Relaxed surfaces of PtRa2 (P-3m1)

Miller indices refer to the conventional cell with roughly a = 4.7 Å, c = 7.7 Å. A slab's termination, or an adsorbate's site, needn't be the most stable one. Unless it was free, the lattice is the bulk crystal's, which may come from another functional.

A (0001) slab (2 Pt and 4 Ra atoms), relaxed in r2SCAN+rVV10:
6
Lattice="4.6484 0 0 -2.3242 4.0256 0 0 0 26.9905" pbc="T T F"
Ra 2.324 1.342 7.954
Pt 0 0 9.652
Ra 0 2.684 11.379
Ra 2.324 1.342 15.612
Pt 0 0 17.338
Ra 0 2.684 19.036
